Relaxed surfaces of CdZr4Hf3Sc8N16 (R3m)

Miller indices refer to the conventional cell with roughly a = 6.4 Å, c = 31.5 Å. A slab's termination, or an adsorbate's site, needn't be the most stable one. Unless it was free, the lattice is the bulk crystal's, which may come from another functional.

A (10-14) slab (3 Cd, 9 Hf, 48 N, 24 Sc and 12 Zr atoms), relaxed in r2SCAN with the first 32 atoms held:
96
Lattice="6.4198 0 0 0 12.8446 0 0 0 26.4722" pbc="T T F"
Sc 0 6.461 12.044
N 1.628 11.26 12.04
N 4.792 11.26 12.04
Hf 3.21 0.019 12.066
N 1.566 1.517 12.106
N 4.854 1.517 12.106
Sc 0 3.227 12.062
Cd 3.21 3.228 12.06
N 1.542 4.892 12.062
N 4.877 4.892 12.062
Zr 3.21 6.422 12.067
N 1.607 8.046 12.06
N 4.813 8.046 12.06
Sc 0 9.638 12.071
Zr 3.21 9.638 12.068
Sc 0 12.824 12.086
N 0 6.434 14.244
N 0 0.043 14.344
N 3.21 0.044 14.309
Hf 1.611 1.618 14.328
Hf 4.809 1.618 14.328
Sc 1.604 4.83 14.33
Sc 4.816 4.83 14.33
Zr 1.601 8.03 14.342
Zr 4.818 8.03 14.342
N 3.21 9.648 14.327
N 0 9.652 14.328
Sc 1.603 11.24 14.339
Sc 4.817 11.24 14.339
N 0 3.186 14.358
N 3.21 3.161 14.432
N 3.21 6.406 14.352
Cd 0 0.037 7.335
N 1.662 1.695 7.537
N 4.758 1.695 7.537
N 1.578 4.848 7.538
N 4.842 4.848 7.538
N 1.559 8.05 7.539
N 4.861 8.05 7.539
Sc 3.21 0.051 7.601
Zr 0 3.175 7.63
Sc 3.21 3.215 7.556
Zr 0 6.446 7.62
Sc 3.21 6.445 7.62
Hf 0 9.648 7.644
Sc 3.21 9.629 7.61
N 1.638 11.141 7.591
N 4.782 11.141 7.591
N 3.21 3.22 9.674
N 0 6.44 9.74
N 0 9.679 9.734
Sc 1.596 1.598 9.811
Sc 4.824 1.598 9.811
N 0 3.182 9.765
Zr 1.626 4.817 9.824
Zr 4.793 4.817 9.824
N 3.21 6.452 9.762
Sc 1.627 8.036 9.824
Sc 4.792 8.036 9.824
N 3.21 9.68 9.786
Hf 1.595 11.283 9.791
Hf 4.825 11.283 9.791
N 3.21 12.835 9.78
N 0 12.801 9.888
Sc 3.21 0.014 16.582
N 1.597 1.624 16.611
N 4.823 1.624 16.611
Hf 0 3.174 16.583
Sc 3.21 3.158 16.606
Cd 0 6.44 16.62
Sc 3.21 6.462 16.569
N 1.671 8.092 16.631
N 4.749 8.092 16.631
Zr 0 9.638 16.584
Sc 3.21 9.673 16.587
N 1.62 11.246 16.632
N 4.8 11.246 16.632
Zr 0 12.841 16.608
N 1.644 4.728 16.678
N 4.776 4.728 16.678
Sc 1.609 1.583 18.804
Sc 4.811 1.583 18.804
N 0 3.261 18.811
Hf 1.612 4.825 18.752
Hf 4.808 4.825 18.752
N 3.21 6.357 18.819
Sc 1.611 8.043 18.786
Sc 4.809 8.043 18.786
Zr 1.607 11.247 18.777
Zr 4.813 11.247 18.777
N 0 0.017 18.916
N 3.21 0.003 18.873
N 3.21 3.282 18.895
N 0 9.623 18.87
N 3.21 9.636 18.88
N 0 6.341 19.032

A (10-14) slab (3 Cd, 9 Hf, 48 N, 24 Sc and 12 Zr atoms), relaxed in r2SCAN with the first 32 atoms held:
96
Lattice="6.4198 0 0 0 12.8446 0 0 0 26.4831" pbc="T T F"
N 0 0.006 12.04
Zr 1.601 1.602 12.138
Zr 4.818 1.602 12.138
N 0 3.224 12.124
N 3.21 3.221 12.123
Sc 1.603 4.813 12.135
Sc 4.817 4.813 12.135
N 0 6.46 12.14
N 3.21 6.461 12.106
Hf 1.611 8.035 12.124
Hf 4.809 8.035 12.124
Sc 1.604 11.248 12.127
Sc 4.816 11.248 12.127
N 3.21 12.823 12.148
N 0 9.603 12.154
N 3.21 9.578 12.228
Cd 0 0.009 14.396
Sc 3.21 0.008 14.398
N 1.667 1.673 14.399
N 4.752 1.673 14.399
Zr 0 3.203 14.403
Sc 3.21 3.243 14.38
N 1.603 4.828 14.396
N 4.817 4.828 14.396
Zr 0 6.42 14.404
Sc 3.21 6.419 14.408
N 1.582 8.041 14.377
N 4.838 8.041 14.377
Hf 0 9.645 14.403
Sc 3.21 9.605 14.423
N 1.644 11.143 14.443
N 4.776 11.143 14.443
N 3.21 9.644 7.435
N 3.21 -0.001 7.593
N 0 3.287 7.591
N 3.21 3.278 7.568
N 0 6.377 7.602
N 0 12.826 7.568
Sc 1.605 1.615 7.656
Sc 4.815 1.615 7.656
Hf 1.594 4.817 7.713
Hf 4.826 4.817 7.713
N 3.21 6.383 7.659
Sc 1.597 8.04 7.695
Sc 4.823 8.04 7.695
N 0 9.635 7.651
Zr 1.6 11.24 7.697
Zr 4.819 11.24 7.697
N 1.588 1.615 9.822
N 4.831 1.615 9.822
N 1.614 4.838 9.81
N 4.806 4.838 9.81
Cd 3.21 9.65 9.841
N 1.542 11.304 9.805
N 4.878 11.304 9.805
Zr 3.21 0.045 9.884
Sc 0 0.06 9.856
Sc 0 3.19 9.895
Zr 3.21 3.192 9.875
Sc 0 6.401 9.896
Hf 3.21 6.438 9.891
N 1.564 7.947 9.871
N 4.855 7.947 9.871
Sc 0 9.625 9.896
N 3.21 3.218 16.585
Sc 1.591 8.011 16.645
Sc 4.829 8.011 16.645
Hf 1.58 11.246 16.641
Hf 4.84 11.246 16.641
Sc 1.613 1.643 16.655
Sc 4.807 1.643 16.655
N 0 3.177 16.727
Zr 1.612 4.788 16.676
Zr 4.808 4.788 16.676
N 0 6.428 16.686
N 3.21 6.433 16.716
N 0 9.661 16.671
N 3.21 9.661 16.721
N 3.21 12.827 16.73
N 0 12.785 16.787
Hf 3.21 0.053 18.826
Zr 3.21 6.406 18.843
Sc 0 9.613 18.838
Zr 3.21 9.617 18.84
Sc 0 0.003 18.907
N 1.577 1.476 18.935
N 4.843 1.476 18.935
Sc 0 3.209 18.878
N 1.549 4.903 18.926
N 4.871 4.903 18.926
Sc 0 6.444 18.864
N 1.629 8.05 18.927
N 4.791 8.05 18.927
N 1.643 11.228 18.884
N 4.777 11.228 18.884
Cd 3.21 3.187 19.135
